Relaxed surfaces of GdIrGe (Pnma)

Miller indices refer to the conventional cell with roughly a = 7.0 Å, b = 4.3 Å, c = 7.6 Å. A slab's termination, or an adsorbate's site, needn't be the most stable one. Unless it was free, the lattice is the bulk crystal's, which may come from another functional.

A (210) slab (32 Gd, 32 Ge and 32 Ir atoms), relaxed in RPBE with the first 40 atoms held:
96
Lattice="11.2797 0 0 0.0026 15.2771 0 0 0 25.9938" pbc="T T F"
Gd 6.996 1.472 10.94
Gd 1.355 2.346 10.941
Gd 6.998 9.111 10.94
Gd 1.357 9.985 10.941
Ge 10.015 0.803 11.188
Ge 4.373 3.015 11.189
Ge 10.017 8.442 11.188
Ge 4.375 10.654 11.189
Ge 7.889 4.622 12.052
Ge 2.247 6.834 12.054
Ge 7.89 12.261 12.052
Ge 2.248 14.473 12.054
Gd 10.907 5.291 12.3
Gd 5.266 6.165 12.301
Gd 10.908 12.93 12.3
Gd 5.267 13.804 12.301
Ir 2.843 4.354 12.799
Ir 8.487 7.102 12.795
Ir 2.844 11.993 12.799
Ir 8.488 14.741 12.795
Ir 0.343 0.535 13.198
Ir 5.987 3.283 13.195
Ir 0.344 8.173 13.198
Ir 5.988 10.921 13.195
Gd 3.564 1.472 13.693
Gd 9.202 2.346 13.694
Gd 3.565 9.11 13.693
Gd 9.203 9.985 13.694
Ge 6.583 0.803 13.94
Ge 0.941 3.015 13.942
Ge 6.584 8.441 13.94
Ge 0.942 10.653 13.942
Ge 4.456 4.622 14.804
Ge 10.094 6.834 14.806
Ge 4.458 12.26 14.804
Ge 10.095 14.473 14.806
Gd 7.474 5.291 15.053
Gd 1.833 6.165 15.054
Gd 7.476 12.929 15.053
Gd 1.835 13.804 15.054
Ir 7.326 0.799 8.249
Gd 10.414 1.74 8.242
Gd 4.774 2.08 8.242
Ir 1.686 3.025 8.248
Ir 7.327 8.437 8.249
Gd 10.415 9.379 8.242
Gd 4.775 9.718 8.242
Ir 1.687 10.664 8.248
Ge 2.152 0.586 8.462
Ge 7.792 3.239 8.463
Ge 2.153 8.225 8.462
Ge 7.794 10.877 8.463
Ge 0.066 4.704 9.173
Ge 5.704 6.757 9.173
Ge 0.067 12.343 9.173
Ge 5.706 14.395 9.173
Gd 3.034 5.313 9.493
Gd 8.672 6.144 9.496
Gd 3.035 12.952 9.493
Gd 8.673 13.783 9.496
Ir 6.2 4.384 10.009
Ir 0.569 7.073 10.009
Ir 6.202 12.023 10.009
Ir 0.57 14.712 10.009
Ir 3.884 0.491 10.52
Ir 9.53 3.327 10.52
Ir 3.885 8.129 10.52
Ir 9.531 10.965 10.52
Ir 10.579 4.31 15.474
Ir 4.946 7.146 15.474
Ir 10.581 11.949 15.474
Ir 4.947 14.785 15.474
Ir 8.261 0.564 15.985
Ir 2.629 3.253 15.984
Ir 8.262 8.202 15.985
Ir 2.631 10.891 15.984
Gd 0.158 1.493 16.497
Gd 5.796 2.324 16.5
Gd 0.159 9.131 16.497
Gd 5.797 9.962 16.5
Ge 3.125 0.88 16.821
Ge 8.764 2.933 16.82
Ge 3.127 8.519 16.821
Ge 8.765 10.571 16.82
Ge 1.037 4.398 17.531
Ge 6.678 7.051 17.532
Ge 1.039 12.037 17.531
Ge 6.679 14.69 17.532
Ir 7.144 4.612 17.746
Ir 1.504 6.838 17.745
Ir 7.145 12.25 17.746
Ir 1.505 14.477 17.745
Gd 4.056 5.557 17.751
Gd 9.695 5.897 17.752
Gd 4.057 13.196 17.751
Gd 9.697 13.535 17.752

A (210) slab with CO added as an adsorbate (1 C, 32 Gd, 32 Ge, 32 Ir and 1 O atoms, net moment 0.1 μB), relaxed in RPBE with the first 48 atoms held:
98
Lattice="11.2797 0 0 0.0026 15.2771 0 0 0 25.9938" pbc="T T F"
Ir 7.326 0.799 6.999
Gd 10.414 1.74 6.992
Gd 4.774 2.08 6.992
Ir 1.686 3.025 6.998
Ir 7.327 8.437 6.999
Gd 10.415 9.379 6.992
Gd 4.775 9.718 6.992
Ir 1.687 10.664 6.998
Ge 2.152 0.586 7.212
Ge 7.792 3.239 7.213
Ge 2.153 8.225 7.212
Ge 7.794 10.877 7.213
Ge 0.066 4.704 7.923
Ge 5.704 6.757 7.923
Ge 0.067 12.343 7.923
Ge 5.706 14.395 7.923
Gd 3.034 5.313 8.243
Gd 8.672 6.144 8.246
Gd 3.035 12.952 8.243
Gd 8.673 13.783 8.246
Ir 6.2 4.384 8.759
Ir 0.569 7.073 8.759
Ir 6.202 12.023 8.759
Ir 0.57 14.712 8.759
Ir 3.884 0.491 9.27
Ir 9.53 3.327 9.27
Ir 3.885 8.129 9.27
Ir 9.531 10.965 9.27
Gd 6.996 1.472 9.69
Gd 1.355 2.346 9.691
Gd 6.998 9.111 9.69
Gd 1.357 9.985 9.691
Ge 10.015 0.803 9.938
Ge 4.373 3.015 9.939
Ge 10.017 8.442 9.938
Ge 4.375 10.654 9.939
Ge 7.889 4.622 10.802
Ge 2.247 6.834 10.804
Ge 7.89 12.261 10.802
Ge 2.248 14.473 10.804
Gd 10.907 5.291 11.05
Gd 5.266 6.165 11.051
Gd 10.908 12.93 11.05
Gd 5.267 13.804 11.051
Ir 2.843 4.354 11.549
Ir 8.487 7.102 11.545
Ir 2.844 11.993 11.549
Ir 8.488 14.741 11.545
Ir 5.984 10.919 12.034
Ir 0.389 0.558 12.109
Ir 6.04 3.25 12.106
Ir 0.355 8.184 12.062
Gd 9.232 2.325 12.549
Gd 3.576 9.116 12.533
Gd 9.23 9.978 12.52
Gd 3.594 1.483 12.558
Ge 6.657 0.745 12.837
Ge 1.016 3.064 12.823
Ge 6.636 8.42 12.8
Ge 1.001 10.683 12.821
Ge 4.407 4.551 13.594
Ge 10.059 6.872 13.597
Ge 4.382 12.177 13.591
Ge 10.031 14.539 13.597
Gd 1.804 6.069 13.741
Gd 7.411 5.36 13.83
Gd 7.396 13.006 13.82
Gd 1.763 13.719 13.826
Ir 10.52 11.993 14.221
Ir 4.896 14.699 14.219
Ir 10.565 4.368 14.279
Ir 4.923 7.113 14.266
Ir 8.363 8.282 14.93
Ir 8.455 0.667 15.037
Ir 2.875 3.126 15.04
Ir 2.763 10.731 14.99
Gd 0.212 1.509 15.309
Gd 5.836 2.318 15.311
Gd 0.129 9.132 15.343
Gd 5.77 9.943 15.316
Ge 3.057 8.317 15.624
Ge 8.738 10.665 15.63
Ge 3.177 0.737 15.699
Ge 8.799 3.06 15.654
Ge 1.098 4.429 16.224
Ge 6.652 7.097 16.322
Ge 1.015 11.952 16.302
Ge 6.655 14.764 16.326
Ir 7.125 4.676 16.543
Ir 7.085 12.316 16.502
Ir 1.477 14.382 16.522
Gd 4.022 5.491 16.576
Gd 9.686 5.966 16.591
Gd 4.047 13.118 16.553
Gd 9.687 13.566 16.557
Ir 1.333 6.86 16.834
C 0.832 7.695 18.433
O 0.588 8.185 19.477

A (210) slab (32 Gd, 32 Ge and 32 Ir atoms), relaxed in RPBE with the first 48 atoms held:
96
Lattice="11.2797 0 0 0.0026 15.2771 0 0 0 25.9938" pbc="T T F"
Ir 7.326 0.799 6.999
Gd 10.414 1.74 6.992
Gd 4.774 2.08 6.992
Ir 1.686 3.025 6.998
Ir 7.327 8.437 6.999
Gd 10.415 9.379 6.992
Gd 4.775 9.718 6.992
Ir 1.687 10.664 6.998
Ge 2.152 0.586 7.212
Ge 7.792 3.239 7.213
Ge 2.153 8.225 7.212
Ge 7.794 10.877 7.213
Ge 0.066 4.704 7.923
Ge 5.704 6.757 7.923
Ge 0.067 12.343 7.923
Ge 5.706 14.395 7.923
Gd 3.034 5.313 8.243
Gd 8.672 6.144 8.246
Gd 3.035 12.952 8.243
Gd 8.673 13.783 8.246
Ir 6.2 4.384 8.759
Ir 0.569 7.073 8.759
Ir 6.202 12.023 8.759
Ir 0.57 14.712 8.759
Ir 3.884 0.491 9.27
Ir 9.53 3.327 9.27
Ir 3.885 8.129 9.27
Ir 9.531 10.965 9.27
Gd 6.996 1.472 9.69
Gd 1.355 2.346 9.691
Gd 6.998 9.111 9.69
Gd 1.357 9.985 9.691
Ge 10.015 0.803 9.938
Ge 4.373 3.015 9.939
Ge 10.017 8.442 9.938
Ge 4.375 10.654 9.939
Ge 7.889 4.622 10.802
Ge 2.247 6.834 10.804
Ge 7.89 12.261 10.802
Ge 2.248 14.473 10.804
Gd 10.907 5.291 11.05
Gd 5.266 6.165 11.051
Gd 10.908 12.93 11.05
Gd 5.267 13.804 11.051
Ir 2.843 4.354 11.549
Ir 8.487 7.102 11.545
Ir 2.844 11.993 11.549
Ir 8.488 14.741 11.545
Ir 0.38 0.555 12.102
Ir 6.025 3.261 12.107
Ir 0.379 8.191 12.097
Ir 6.023 10.901 12.105
Gd 3.592 9.122 12.549
Gd 9.228 9.971 12.55
Gd 3.593 1.484 12.554
Gd 9.232 2.331 12.553
Ge 6.661 0.755 12.827
Ge 1.02 3.06 12.827
Ge 6.658 8.391 12.826
Ge 1.019 10.701 12.826
Ge 4.386 4.555 13.594
Ge 10.027 6.9 13.59
Ge 4.39 12.2 13.59
Ge 10.028 14.537 13.594
Gd 7.407 5.37 13.83
Gd 1.763 6.08 13.834
Gd 7.405 13.014 13.835
Gd 1.766 13.723 13.837
Ir 10.547 4.37 14.22
Ir 4.904 7.084 14.222
Ir 10.55 11.998 14.238
Ir 4.913 14.73 14.228
Ir 8.449 0.677 15.038
Ir 2.805 3.14 15.033
Ir 8.448 8.312 15.028
Ir 2.813 10.779 15.031
Gd 0.194 1.491 15.305
Gd 5.836 2.333 15.308
Gd 0.194 9.125 15.299
Gd 5.834 9.968 15.295
Ge 3.167 0.761 15.679
Ge 8.807 3.059 15.686
Ge 3.166 8.396 15.682
Ge 8.799 10.695 15.68
Ge 1.022 4.323 16.33
Ge 6.659 7.13 16.322
Ge 1.036 11.969 16.322
Ge 6.668 14.772 16.333
Ir 7.121 4.697 16.528
Ir 1.477 6.761 16.529
Ir 7.123 12.333 16.53
Ir 1.492 14.4 16.54
Gd 4.054 5.504 16.565
Gd 9.704 5.953 16.561
Gd 4.07 13.14 16.56
Gd 9.708 13.598 16.562
